Relaxed structures from a DFT study of these cases:
- dicarbonyl(methylcyclopentadienyl)(nitrosyl)molybdenum adsorbed on amorphous SiO2 with 4.1 OH per nm²
- the reaction O-H* + Mo(MeCp)(CO)2(NO) → O-Mo(CO)2(NO)* + MeCpH (Mo(MeCp)(CO)2(NO) = dicarbonyl(methylcyclopentadienyl)(nitrosyl)molybdenum) on amorphous SiO2 with 4.1 OH per nm²
- the reaction Mo(MeCp)(CO)2(NO) → Mo(MeCp)(CO)(NO)* + CO (Mo(MeCp)(CO)2(NO) = dicarbonyl(methylcyclopentadienyl)(nitrosyl)molybdenum) on amorphous SiO2 with 4.1 OH per nm²

They can include metastable forms and reference structures, such as a clean host or a free molecule. Learned potentials proposed many of the starting structures, and made any amorphous part.

A slab (C8H19MoNO63Si29), relaxed in r2SCAN+rVV10 with the first 34 atoms held:
121
Lattice="12.0481 0 0 -0.1842 12.0409 0 0 0 32.5" pbc="T T F"
H 6.495 8.504 6
H 1.397 2.37 6.221
H 5.891 4.253 6.189
H 11.44 11.547 6.236
O 0.269 11.59 6.618
O 0.771 2.226 6.933
O 8.161 3.645 7.092
H 10.634 4.226 7.212
Si 6.606 3.958 7.436
Si 6.571 8.685 7.449
Si 0.771 0.764 7.654
O 7.192 10.182 7.744
H 2.94 4.14 7.884
Si 9.444 3.98 8.027
O 5.941 2.668 8.148
O 7.549 7.546 8.092
O 5.076 8.57 8.086
O 2.237 0.405 8.21
O 6.488 5.182 8.481
O 9.145 0.083 8.704
O 11.695 0.874 8.784
O 9.067 5.368 8.81
O 3.884 10.753 8.875
O 9.703 2.679 8.951
Si 7.654 6.183 8.968
Si 7.948 10.878 9
Si 3.326 0.06 9.346
Si 10.2 1.178 9.301
Si 4.285 9.267 9.312
O 8.806 9.659 9.647
O 2.968 8.441 9.835
O 6.863 11.426 10.101
O 5.329 9.28 10.562
O 2.308 11.819 10.685
Si 3.014 4.291 9.331
O 2.993 5.887 9.472
O 4.469 1.166 9.662
Si 5.367 2.516 9.673
O 4.389 3.753 9.98
O 1.812 3.576 10.155
O 7.319 6.416 10.536
Si 2.845 7.023 10.577
O 6.524 2.619 10.822
O 10.35 1.083 10.9
Si 9.201 9.47 11.212
O 1.402 6.811 11.291
O 11.728 3.265 11.544
O 10.693 9.98 11.49
O 4.13 7.032 11.581
O 9.046 3.182 11.741
Si 1.294 3.305 11.668
O 9.002 7.956 11.709
Si 7.112 11.488 11.705
Si 10.448 2.356 11.906
Si 4.961 8.403 11.91
O 7.965 0.859 12.043
Si 7.621 2.435 12.008
Si 7.655 7.084 11.96
Si 2.009 0.281 12.142
O 8.184 10.359 12.099
O 1.948 1.915 12.231
O 0.333 11.781 12.372
O 6.406 7.995 12.489
O 1.67 4.58 12.631
Si 1.167 6.127 12.747
O 5.868 11.314 12.727
Si 11.43 10.564 12.803
O 3.972 9.254 12.859
O 4.55 3.875 13.23
O 7.942 6.057 13.173
O 11.701 6.16 13.347
O 0.25 9.31 13.348
O 2.763 11.622 13.272
O 10.694 1.823 13.398
O 7.215 2.763 13.541
O 1.963 7.159 13.737
O 10.357 11.195 13.861
Si 3.374 10.28 13.961
C 4.163 3.893 14.309
Si 1.175 8.456 14.369
Si 5.961 11.282 14.377
Si 10.342 0.669 14.475
H 8.036 10.457 14.588
Si 8.237 6.503 14.719
O 9.693 7.244 14.745
Si 11.176 6.628 14.832
O 6.26 0.739 14.933
O 8.789 0.904 14.857
Si 7.444 1.836 14.88
O 2.296 9.488 14.89
O 7.134 10.261 14.87
O 4.578 10.689 14.939
H 7.036 8.385 15.123
O 0.662 3.215 15.346
O 7.091 7.438 15.339
O 0.143 7.77 15.426
H 4.22 6.918 15.52
N 1.794 3.507 15.645
O 11.32 0.788 15.748
H 11.651 4.572 15.66
O 8.345 5.171 15.658
H 11.849 1.595 15.806
O 11.079 5.345 15.828
H 9.267 5.012 15.938
H 7.611 3.698 16.033
O 7.356 2.765 16.182
Mo 3.417 4.049 16.154
C 4.083 6.282 16.381
C 4.005 2.214 16.696
H 6.128 5.436 16.705
H 1.931 6.569 16.915
C 5.096 5.494 17.008
O 4.283 1.192 17.128
C 2.886 6.109 17.125
C 4.532 4.838 18.133
C 3.16 5.213 18.199
H 6.076 3.432 18.608
H 2.456 4.885 18.95
C 5.269 3.973 19.1
H 4.606 3.252 19.578
H 5.709 4.594 19.885

A slab (C8H19MoNO63Si29), relaxed in r2SCAN+rVV10 with the first 34 atoms held:
121
Lattice="12.0481 0 0 -0.1842 12.0409 0 0 0 32.5" pbc="T T F"
H 6.495 8.504 6
H 1.397 2.37 6.221
H 5.891 4.253 6.189
H 11.44 11.547 6.236
O 0.269 11.59 6.618
O 0.771 2.226 6.933
O 8.161 3.645 7.092
H 10.634 4.226 7.212
Si 6.606 3.958 7.436
Si 6.571 8.685 7.449
Si 0.771 0.764 7.654
O 7.192 10.182 7.744
H 2.94 4.14 7.884
Si 9.444 3.98 8.027
O 5.941 2.668 8.148
O 7.549 7.546 8.092
O 5.076 8.57 8.086
O 2.237 0.405 8.21
O 6.488 5.182 8.481
O 9.145 0.083 8.704
O 11.695 0.874 8.784
O 9.067 5.368 8.81
O 3.884 10.753 8.875
O 9.703 2.679 8.951
Si 7.654 6.183 8.968
Si 7.948 10.878 9
Si 3.326 0.06 9.346
Si 10.2 1.178 9.301
Si 4.285 9.267 9.312
O 8.806 9.659 9.647
O 2.968 8.441 9.835
O 6.863 11.426 10.101
O 5.329 9.28 10.562
O 2.308 11.819 10.685
Si 3.014 4.291 9.331
O 2.993 5.887 9.471
O 4.469 1.166 9.661
Si 5.367 2.516 9.673
O 4.389 3.753 9.981
O 1.813 3.573 10.153
O 7.318 6.414 10.536
Si 2.845 7.023 10.576
O 6.523 2.618 10.822
O 10.349 1.085 10.9
Si 9.199 9.47 11.213
O 1.4 6.811 11.288
O 11.729 3.268 11.54
O 10.69 9.981 11.497
O 4.129 7.031 11.581
O 9.045 3.183 11.738
Si 1.295 3.305 11.666
O 8.999 7.956 11.709
Si 7.111 11.488 11.705
Si 10.448 2.36 11.903
Si 4.959 8.401 11.909
O 7.963 0.86 12.047
Si 7.62 2.436 12.008
Si 7.653 7.082 11.961
Si 2.008 0.281 12.142
O 8.182 10.359 12.099
O 1.949 1.915 12.23
O 0.331 11.783 12.373
O 6.404 7.994 12.489
O 1.673 4.581 12.627
Si 1.168 6.127 12.744
O 5.866 11.313 12.724
Si 11.426 10.569 12.81
O 3.972 9.253 12.859
O 7.941 6.058 13.175
O 4.603 4.056 13.272
O 11.702 6.157 13.346
O 2.76 11.62 13.272
O 10.695 1.832 13.397
O 0.242 9.316 13.361
O 7.213 2.768 13.54
O 1.962 7.163 13.732
O 10.354 11.207 13.866
Si 3.374 10.279 13.961
C 4.197 4.046 14.344
Si 1.173 8.455 14.372
Si 5.962 11.284 14.375
Si 10.344 0.682 14.478
H 8.039 10.466 14.592
Si 8.237 6.505 14.721
O 9.696 7.24 14.746
Si 11.178 6.622 14.833
O 6.263 0.74 14.927
O 8.793 0.923 14.868
Si 7.44 1.844 14.881
O 2.297 9.485 14.892
O 7.136 10.266 14.868
O 4.58 10.689 14.937
H 7.042 8.392 15.12
O 0.705 3.238 15.313
O 7.095 7.446 15.338
O 0.147 7.762 15.429
N 1.818 3.576 15.636
H 4.196 7.045 15.635
O 11.329 0.807 15.745
H 11.653 4.566 15.65
O 8.336 5.175 15.663
H 11.873 1.604 15.788
O 11.078 5.336 15.824
H 9.258 5.007 15.94
H 7.586 3.708 16.036
O 7.331 2.774 16.181
Mo 3.42 4.148 16.179
C 4.066 6.383 16.478
C 4.01 2.301 16.666
H 6.121 5.548 16.766
H 1.913 6.631 17.022
O 4.28 1.261 17.059
C 5.088 5.584 17.076
C 2.873 6.174 17.217
C 4.533 4.887 18.181
C 3.158 5.248 18.263
H 6.08 3.466 18.604
H 2.459 4.89 19.004
C 5.28 3.998 19.119
H 4.621 3.266 19.585
H 5.729 4.598 19.913

A slab (C8H19MoNO63Si29), relaxed in r2SCAN+rVV10 with the first 34 atoms held:
121
Lattice="12.0481 0 0 -0.1842 12.0409 0 0 0 32.5" pbc="T T F"
H 6.495 8.504 6
H 1.397 2.37 6.221
H 5.891 4.253 6.189
H 11.44 11.547 6.236
O 0.269 11.59 6.618
O 0.771 2.226 6.933
O 8.161 3.645 7.092
H 10.634 4.226 7.212
Si 6.606 3.958 7.436
Si 6.571 8.685 7.449
Si 0.771 0.764 7.654
O 7.192 10.182 7.744
H 2.94 4.14 7.884
Si 9.444 3.98 8.027
O 5.941 2.668 8.148
O 7.549 7.546 8.092
O 5.076 8.57 8.086
O 2.237 0.405 8.21
O 6.488 5.182 8.481
O 9.145 0.083 8.704
O 11.695 0.874 8.784
O 9.067 5.368 8.81
O 3.884 10.753 8.875
O 9.703 2.679 8.951
Si 7.654 6.183 8.968
Si 7.948 10.878 9
Si 3.326 0.06 9.346
Si 10.2 1.178 9.301
Si 4.285 9.267 9.312
O 8.806 9.659 9.647
O 2.968 8.441 9.835
O 6.863 11.426 10.101
O 5.329 9.28 10.562
O 2.308 11.819 10.685
Si 3.017 4.297 9.331
O 3.002 5.892 9.464
O 4.47 1.166 9.663
Si 5.365 2.517 9.67
O 4.39 3.752 9.987
O 1.817 3.582 10.158
O 7.308 6.422 10.529
Si 2.85 7.022 10.579
O 6.529 2.618 10.815
O 10.348 1.09 10.903
Si 9.2 9.461 11.212
O 1.414 6.789 11.296
O 11.736 3.267 11.55
O 10.688 9.981 11.493
O 4.139 7.029 11.574
Si 1.304 3.312 11.672
O 8.997 7.95 11.705
Si 7.113 11.482 11.701
O 9.051 3.175 11.771
Si 10.46 2.356 11.916
Si 4.964 8.398 11.912
Si 7.62 2.433 12.001
Si 7.65 7.074 11.961
Si 2.004 0.277 12.139
O 7.961 0.856 12.052
O 8.184 10.356 12.103
O 1.951 1.914 12.233
O 0.327 11.784 12.369
O 6.413 8.003 12.492
O 1.687 4.572 12.65
O 5.867 11.313 12.721
Si 1.174 6.127 12.766
Si 11.433 10.558 12.806
O 3.974 9.257 12.854
O 7.928 6.021 13.143
O 11.708 6.161 13.347
O 0.257 9.315 13.347
O 2.763 11.623 13.268
O 10.728 1.823 13.41
O 7.166 2.751 13.53
O 1.969 7.168 13.741
O 10.356 11.203 13.859
O 4.915 4.976 14.014
Si 3.359 10.268 13.958
Si 1.166 8.448 14.386
Si 5.957 11.241 14.365
Si 10.351 0.669 14.48
H 8 10.317 14.452
Si 8.237 6.415 14.707
O 9.669 7.2 14.703
Si 7.422 1.806 14.834
Si 11.165 6.612 14.845
O 6.258 0.699 14.949
O 8.795 0.944 14.854
H 2.925 1.544 14.903
H 0.915 3.373 14.852
O 2.278 9.503 14.891
O 7.127 10.227 14.854
O 4.563 10.691 14.938
N 4.335 4.664 14.98
H 6.981 8.244 15.158
O 7.079 7.307 15.375
O 0.115 7.778 15.418
O 8.513 5.089 15.582
C 1.438 3.011 15.725
O 11.293 0.749 15.781
C 2.505 2.06 15.755
H 7.874 4.382 15.789
O 11.192 5.343 15.846
H 11.808 1.544 15.964
H 10.294 4.987 15.979
O 7.316 2.831 16.085
Mo 3.394 4.141 16.445
H 4.686 0.693 16.858
C 3.023 6.041 16.877
H 7.094 2.551 16.975
C 2.926 1.89 17.101
C 1.209 3.441 17.06
O 2.787 7.144 17.095
H 0.481 4.181 17.353
C 3.924 0.903 17.607
C 4.978 4.173 17.595
H 3.243 11.999 17.843
C 2.12 2.758 17.904
O 5.898 4.077 18.29
H 4.407 1.26 18.518
H 2.186 2.854 18.978

A slab (C8H19MoNO63Si29), relaxed in r2SCAN+rVV10 with the first 34 atoms held:
121
Lattice="12.0481 0 0 -0.1842 12.0409 0 0 0 32.5" pbc="T T F"
H 6.495 8.504 6
H 1.397 2.37 6.221
H 5.891 4.253 6.189
H 11.44 11.547 6.236
O 0.269 11.59 6.618
O 0.771 2.226 6.933
O 8.161 3.645 7.092
H 10.634 4.226 7.212
Si 6.606 3.958 7.436
Si 6.571 8.685 7.449
Si 0.771 0.764 7.654
O 7.192 10.182 7.744
H 2.94 4.14 7.884
Si 9.444 3.98 8.027
O 5.941 2.668 8.148
O 7.549 7.546 8.092
O 5.076 8.57 8.086
O 2.237 0.405 8.21
O 6.488 5.182 8.481
O 9.145 0.083 8.704
O 11.695 0.874 8.784
O 9.067 5.368 8.81
O 3.884 10.753 8.875
O 9.703 2.679 8.951
Si 7.654 6.183 8.968
Si 7.948 10.878 9
Si 3.326 0.06 9.346
Si 10.2 1.178 9.301
Si 4.285 9.267 9.312
O 8.806 9.659 9.647
O 2.968 8.441 9.835
O 6.863 11.426 10.101
O 5.329 9.28 10.562
O 2.308 11.819 10.685
Si 3.013 4.297 9.331
O 3.004 5.893 9.458
O 4.47 1.165 9.663
Si 5.365 2.517 9.671
O 4.382 3.749 9.986
O 1.805 3.598 10.161
O 7.316 6.428 10.531
Si 2.857 7.02 10.574
O 6.526 2.628 10.814
O 10.344 1.09 10.903
Si 9.199 9.467 11.212
O 1.423 6.79 11.297
O 10.689 9.989 11.479
O 11.725 3.264 11.554
O 4.146 7.03 11.566
Si 1.292 3.314 11.672
O 8.998 7.957 11.722
Si 7.11 11.485 11.703
O 9.041 3.173 11.796
Si 10.449 2.351 11.923
Si 4.965 8.399 11.912
O 7.958 0.859 12.032
Si 7.602 2.432 12.017
Si 7.652 7.076 11.966
Si 2.012 0.287 12.137
O 8.19 10.363 12.105
O 1.955 1.921 12.226
O 0.33 11.8 12.356
O 6.411 7.997 12.5
O 1.668 4.568 12.661
O 5.87 11.303 12.726
Si 1.18 6.124 12.76
O 3.964 9.255 12.849
Si 11.45 10.564 12.781
O 7.937 6.014 13.142
O 11.704 6.175 13.335
O 0.295 9.319 13.29
O 2.764 11.63 13.269
O 10.734 1.805 13.41
O 7.122 2.734 13.534
O 4.538 5.098 13.836
O 1.964 7.16 13.752
O 10.396 11.181 13.875
Si 3.365 10.277 13.954
Si 1.177 8.466 14.358
H 7.981 10.281 14.425
Si 5.962 11.235 14.375
Si 10.314 0.656 14.462
Si 8.238 6.356 14.713
O 8.753 0.895 14.781
Si 11.192 6.634 14.828
O 9.672 7.138 14.76
O 7.119 10.194 14.849
Si 7.399 1.812 14.869
H 1.473 2.336 14.851
N 4.079 4.77 14.861
O 2.278 9.513 14.888
O 4.566 10.676 14.939
O 6.244 0.685 14.959
H 6.945 8.149 15.171
H 3.923 1.323 15.372
O 7.079 7.22 15.406
O 0.089 7.841 15.385
O 8.43 4.97 15.545
O 11.239 0.901 15.764
C 1.98 2.351 15.803
O 11.216 5.358 15.846
H 9.327 4.844 15.892
C 3.267 1.806 16.08
H 7.584 3.625 16.104
H 0.027 4.982 16.071
O 7.319 2.689 16.2
H 11.384 0.195 16.396
Mo 3.399 4.156 16.429
C 2.688 5.935 16.91
C 1.47 2.893 17.008
H 0.48 3.298 17.157
O 2.29 6.976 17.206
C 5.046 4.683 17.385
C 3.556 2.002 17.458
H 5.644 1.534 17.585
C 2.443 2.688 18.03
O 6.008 4.945 17.956
C 4.746 1.488 18.197
H 4.578 0.446 18.482
H 4.921 2.06 19.108
H 2.343 2.962 19.069

A slab (C8H19MoNO63Si29), relaxed in r2SCAN+rVV10 with the first 34 atoms held:
121
Lattice="12.0481 0 0 -0.1842 12.0409 0 0 0 32.5" pbc="T T F"
H 6.495 8.504 6
H 1.397 2.37 6.221
H 5.891 4.253 6.189
H 11.44 11.547 6.236
O 0.269 11.59 6.618
O 0.771 2.226 6.933
O 8.161 3.645 7.092
H 10.634 4.226 7.212
Si 6.606 3.958 7.436
Si 6.571 8.685 7.449
Si 0.771 0.764 7.654
O 7.192 10.182 7.744
H 2.94 4.14 7.884
Si 9.444 3.98 8.027
O 5.941 2.668 8.148
O 7.549 7.546 8.092
O 5.076 8.57 8.086
O 2.237 0.405 8.21
O 6.488 5.182 8.481
O 9.145 0.083 8.704
O 11.695 0.874 8.784
O 9.067 5.368 8.81
O 3.884 10.753 8.875
O 9.703 2.679 8.951
Si 7.654 6.183 8.968
Si 7.948 10.878 9
Si 3.326 0.06 9.346
Si 10.2 1.178 9.301
Si 4.285 9.267 9.312
O 8.806 9.659 9.647
O 2.968 8.441 9.835
O 6.863 11.426 10.101
O 5.329 9.28 10.562
O 2.308 11.819 10.685
Si 3.013 4.298 9.329
O 3.012 5.892 9.468
O 4.472 1.164 9.661
Si 5.366 2.515 9.671
O 4.377 3.743 9.99
O 1.794 3.6 10.145
O 7.314 6.419 10.534
Si 2.851 7.024 10.578
O 6.524 2.628 10.815
O 10.348 1.09 10.901
Si 9.197 9.466 11.214
O 1.41 6.796 11.288
O 11.716 3.274 11.548
O 10.69 9.977 11.484
O 4.132 7.034 11.586
Si 1.281 3.315 11.654
O 8.995 7.953 11.714
Si 7.11 11.487 11.707
O 9.042 3.175 11.785
Si 10.447 2.349 11.924
Si 4.96 8.408 11.915
O 7.965 0.861 12.031
Si 7.608 2.432 12.012
Si 7.648 7.079 11.965
Si 2.006 0.286 12.136
O 8.184 10.36 12.102
O 1.942 1.923 12.207
O 0.329 11.791 12.35
O 6.405 7.999 12.494
O 1.676 4.573 12.639
O 5.873 11.326 12.737
Si 1.169 6.129 12.751
O 3.968 9.269 12.85
Si 11.445 10.56 12.787
O 7.918 6.035 13.164
O 11.703 6.165 13.341
O 0.288 9.315 13.307
O 2.756 11.634 13.27
O 10.73 1.803 13.408
O 7.132 2.749 13.528
O 1.967 7.156 13.741
O 10.389 11.192 13.861
Si 3.369 10.289 13.957
H 2.472 3.115 14.359
Si 1.183 8.463 14.364
Si 5.957 11.281 14.39
Si 10.325 0.654 14.477
H 5.45 4.448 14.617
H 8.019 10.415 14.577
Si 8.236 6.446 14.72
O 9.683 7.201 14.719
O 8.765 0.917 14.799
Si 11.183 6.642 14.83
Si 7.414 1.839 14.876
H 3.995 5.41 14.864
O 2.291 9.506 14.887
O 7.118 10.248 14.878
O 4.567 10.696 14.941
O 6.243 0.731 14.971
H 7.006 8.299 15.155
C 2.953 2.821 15.277
C 4.702 4.743 15.359
O 7.091 7.358 15.373
O 0.119 7.813 15.398
O 8.392 5.095 15.616
O 11.257 0.727 15.786
H 1.889 0.936 15.843
O 11.114 5.375 15.843
C 4.03 3.522 15.895
H 9.301 4.957 15.941
H 7.642 3.692 16.049
C 2.663 1.661 16.053
H 5.212 5.303 16.143
O 7.375 2.757 16.18
H 11.911 4.943 16.183
H 11.093 1.417 16.444
C 4.38 2.804 17.066
C 3.543 1.649 17.164
O 2.244 6.631 17.216
C 2.15 5.489 17.308
Mo 2.136 3.498 17.388
N 0.354 3.225 17.537
O 11.255 2.921 17.606
H 5.181 3.065 17.74
H 3.597 0.889 17.928
C 2.375 3.596 19.362
O 2.535 3.601 20.496

A slab (H12O60Si29), relaxed in r2SCAN+rVV10 with the first 34 atoms held:
101
Lattice="12.0481 0 0 -0.1842 12.0409 0 0 0 32.5" pbc="T T F"
H 6.495 8.504 6
H 1.397 2.37 6.221
H 5.891 4.253 6.189
H 11.44 11.547 6.236
O 0.269 11.59 6.618
O 0.771 2.226 6.933
O 8.161 3.645 7.092
H 10.634 4.226 7.212
Si 6.606 3.958 7.436
Si 6.571 8.685 7.449
Si 0.771 0.764 7.654
O 7.192 10.182 7.744
H 2.94 4.14 7.884
Si 9.444 3.98 8.027
O 5.941 2.668 8.148
O 7.549 7.546 8.092
O 5.076 8.57 8.086
O 2.237 0.405 8.21
O 6.488 5.182 8.481
O 9.145 0.083 8.704
O 11.695 0.874 8.784
O 9.067 5.368 8.81
O 3.884 10.753 8.875
O 9.703 2.679 8.951
Si 7.654 6.183 8.968
Si 7.948 10.878 9
Si 3.326 0.06 9.346
Si 10.2 1.178 9.301
Si 4.285 9.267 9.312
O 8.806 9.659 9.647
O 2.968 8.441 9.835
O 6.863 11.426 10.101
O 5.329 9.28 10.562
O 2.308 11.819 10.685
Si 3.017 4.295 9.33
O 3.015 5.892 9.455
O 4.471 1.165 9.66
Si 5.367 2.514 9.67
O 4.386 3.747 9.988
O 1.809 3.597 10.158
O 7.322 6.42 10.536
Si 2.854 7.018 10.569
O 6.529 2.622 10.811
O 10.352 1.096 10.902
Si 9.196 9.472 11.215
O 1.41 6.781 11.274
O 11.729 3.278 11.548
O 10.682 9.996 11.5
O 4.136 7.026 11.574
Si 1.297 3.309 11.67
O 9.001 7.959 11.716
Si 7.107 11.491 11.704
O 9.042 3.18 11.778
Si 10.452 2.364 11.914
Si 4.961 8.4 11.91
O 7.967 0.861 12.035
Si 7.609 2.434 12.012
Si 7.655 7.082 11.966
Si 2.011 0.28 12.142
O 8.179 10.36 12.104
O 1.947 1.914 12.218
O 0.336 11.78 12.373
O 6.407 7.997 12.49
O 1.688 4.569 12.651
Si 1.179 6.12 12.741
O 5.864 11.322 12.725
O 3.965 9.254 12.848
Si 11.427 10.572 12.812
O 7.94 6.048 13.169
O 11.713 6.143 13.344
O 2.766 11.621 13.268
O 10.729 1.828 13.403
O 0.228 9.31 13.361
O 7.13 2.754 13.524
O 1.965 7.169 13.714
O 10.369 11.219 13.883
Si 3.371 10.274 13.956
Si 1.174 8.451 14.366
H 8.003 10.378 14.442
Si 5.954 11.272 14.378
Si 10.307 0.698 14.471
Si 8.236 6.452 14.729
O 8.75 0.936 14.811
Si 11.196 6.603 14.835
O 9.703 7.178 14.759
O 7.137 10.253 14.848
Si 7.385 1.847 14.877
O 2.281 9.498 14.882
O 4.575 10.67 14.938
O 6.231 0.72 14.954
H 7.02 8.326 15.136
O 7.109 7.39 15.369
O 0.151 7.754 15.422
O 8.35 5.097 15.623
O 11.266 0.953 15.75
O 11.114 5.315 15.834
H 11.86 4.721 15.943
H 9.255 4.92 15.927
H 7.538 3.693 16.073
O 7.306 2.751 16.187
H 11.171 0.4 16.527

A slab (C2H11MoNO63Si29), relaxed in r2SCAN+rVV10 with the first 34 atoms held:
107
Lattice="12.0481 0 0 -0.1842 12.0409 0 0 0 32.5" pbc="T T F"
H 6.495 8.504 6
H 1.397 2.37 6.221
H 5.891 4.253 6.189
H 11.44 11.547 6.236
O 0.269 11.59 6.618
O 0.771 2.226 6.933
O 8.161 3.645 7.092
H 10.634 4.226 7.212
Si 6.606 3.958 7.436
Si 6.571 8.685 7.449
Si 0.771 0.764 7.654
O 7.192 10.182 7.744
H 2.94 4.14 7.884
Si 9.444 3.98 8.027
O 5.941 2.668 8.148
O 7.549 7.546 8.092
O 5.076 8.57 8.086
O 2.237 0.405 8.21
O 6.488 5.182 8.481
O 9.145 0.083 8.704
O 11.695 0.874 8.784
O 9.067 5.368 8.81
O 3.884 10.753 8.875
O 9.703 2.679 8.951
Si 7.654 6.183 8.968
Si 7.948 10.878 9
Si 3.326 0.06 9.346
Si 10.2 1.178 9.301
Si 4.285 9.267 9.312
O 8.806 9.659 9.647
O 2.968 8.441 9.835
O 6.863 11.426 10.101
O 5.329 9.28 10.562
O 2.308 11.819 10.685
Si 3.027 4.309 9.33
O 3.051 5.904 9.458
O 4.469 1.16 9.658
Si 5.359 2.51 9.656
O 4.39 3.744 9.981
O 1.814 3.639 10.17
O 7.321 6.45 10.523
Si 2.859 7.024 10.574
O 6.55 2.598 10.757
O 10.351 1.089 10.9
O 1.401 6.788 11.249
Si 9.166 9.474 11.225
O 11.725 3.275 11.518
O 10.63 10.052 11.514
O 4.122 7.047 11.602
O 9.049 3.181 11.732
Si 1.288 3.337 11.673
O 9.006 7.963 11.747
Si 7.086 11.504 11.707
Si 7.625 2.43 11.947
Si 10.456 2.366 11.902
Si 4.984 8.399 11.928
O 7.989 0.857 12.039
Si 7.68 7.047 11.976
Si 1.999 0.307 12.127
O 8.11 10.329 12.115
O 1.953 1.942 12.212
O 0.309 11.841 12.348
O 6.416 7.934 12.524
O 1.606 4.6 12.672
Si 1.123 6.159 12.719
O 5.835 11.406 12.73
Si 11.397 10.641 12.805
O 4.027 9.277 12.89
O 8.021 5.902 13.044
O 4.409 4.183 13.083
O 11.65 6.234 13.299
O 0.22 9.39 13.34
O 2.736 11.631 13.253
O 10.725 1.85 13.398
O 7.085 2.786 13.428
O 1.904 7.209 13.701
O 10.361 11.289 13.896
Si 3.372 10.307 13.959
C 4.824 4.372 14.141
H 7.782 10.147 14.221
Si 1.136 8.507 14.347
Si 5.925 11.379 14.388
Si 10.28 0.755 14.499
Si 8.489 5.708 14.594
Si 7.356 1.935 14.795
O 9.211 4.228 14.758
O 8.748 1.123 14.865
Si 11.243 6.575 14.861
O 9.656 6.815 14.923
O 2.269 9.528 14.867
O 7.162 10.476 14.88
O 4.535 10.794 14.949
O 6.184 0.851 14.959
H 10.119 4.219 15.1
O 0.07 7.848 15.39
O 7.249 5.766 15.582
O 11.541 5.263 15.791
O 11.109 0.958 15.87
Mo 5.584 4.668 15.885
H 11.927 0.48 16.011
O 7.214 3.02 16.033
H 8.034 3.56 16.008
H 0.383 5.074 16.093
C 4.314 6.149 16.093
O 3.523 6.969 16.252
N 4.297 3.572 16.548
O 3.486 2.853 16.992

A slab (H12O60Si29), relaxed in r2SCAN+rVV10 with the first 34 atoms held:
101
Lattice="12.0481 0 0 -0.1842 12.0409 0 0 0 32.5" pbc="T T F"
H 6.495 8.504 6
H 1.397 2.37 6.221
H 5.891 4.253 6.189
H 11.44 11.547 6.236
O 0.269 11.59 6.618
O 0.771 2.226 6.933
O 8.161 3.645 7.092
H 10.634 4.226 7.212
Si 6.606 3.958 7.436
Si 6.571 8.685 7.449
Si 0.771 0.764 7.654
O 7.192 10.182 7.744
H 2.94 4.14 7.884
Si 9.444 3.98 8.027
O 5.941 2.668 8.148
O 7.549 7.546 8.092
O 5.076 8.57 8.086
O 2.237 0.405 8.21
O 6.488 5.182 8.481
O 9.145 0.083 8.704
O 11.695 0.874 8.784
O 9.067 5.368 8.81
O 3.884 10.753 8.875
O 9.703 2.679 8.951
Si 7.654 6.183 8.968
Si 7.948 10.878 9
Si 3.326 0.06 9.346
Si 10.2 1.178 9.301
Si 4.285 9.267 9.312
O 8.806 9.659 9.647
O 2.968 8.441 9.835
O 6.863 11.426 10.101
O 5.329 9.28 10.562
O 2.308 11.819 10.685
Si 3.013 4.295 9.331
O 3.012 5.891 9.459
O 4.472 1.164 9.661
Si 5.366 2.515 9.669
O 4.383 3.746 9.988
O 1.805 3.597 10.161
O 7.321 6.42 10.536
Si 2.853 7.019 10.571
O 6.532 2.625 10.807
O 10.349 1.09 10.902
Si 9.2 9.472 11.213
O 1.41 6.785 11.279
O 10.69 9.989 11.492
O 11.73 3.266 11.562
O 4.137 7.027 11.575
Si 1.298 3.308 11.675
O 9 7.96 11.715
Si 7.108 11.489 11.705
O 9.046 3.175 11.786
Si 10.452 2.35 11.924
Si 4.96 8.402 11.911
O 7.96 0.862 12.041
Si 7.608 2.436 12.01
Si 7.654 7.084 11.964
Si 2.016 0.281 12.143
O 8.187 10.365 12.102
O 1.954 1.915 12.22
O 0.341 11.779 12.371
O 6.408 8.001 12.49
O 1.686 4.57 12.654
Si 1.179 6.122 12.746
O 5.867 11.315 12.726
O 3.964 9.256 12.846
Si 11.434 10.568 12.803
O 7.935 6.05 13.168
O 11.713 6.149 13.348
O 2.772 11.624 13.269
O 10.724 1.805 13.412
O 0.237 9.306 13.353
O 7.121 2.765 13.518
O 1.967 7.167 13.722
O 10.373 11.212 13.867
Si 3.374 10.277 13.957
Si 1.179 8.456 14.366
Si 5.955 11.276 14.379
Si 10.29 0.671 14.48
H 8.02 10.41 14.494
Si 8.233 6.463 14.725
O 9.7 7.183 14.748
O 8.739 0.949 14.813
Si 11.196 6.619 14.835
O 6.22 0.731 14.945
Si 7.373 1.857 14.869
O 2.286 9.5 14.883
O 7.14 10.267 14.862
O 4.579 10.67 14.939
H 7.03 8.343 15.138
O 7.11 7.404 15.366
O 0.154 7.763 15.424
O 8.345 5.111 15.626
O 11.2 0.773 15.813
O 11.119 5.336 15.846
H 9.244 4.943 15.949
H 7.528 3.707 16.059
H 11.925 4.891 16.115
O 7.312 2.761 16.182
H 10.833 1.224 16.575
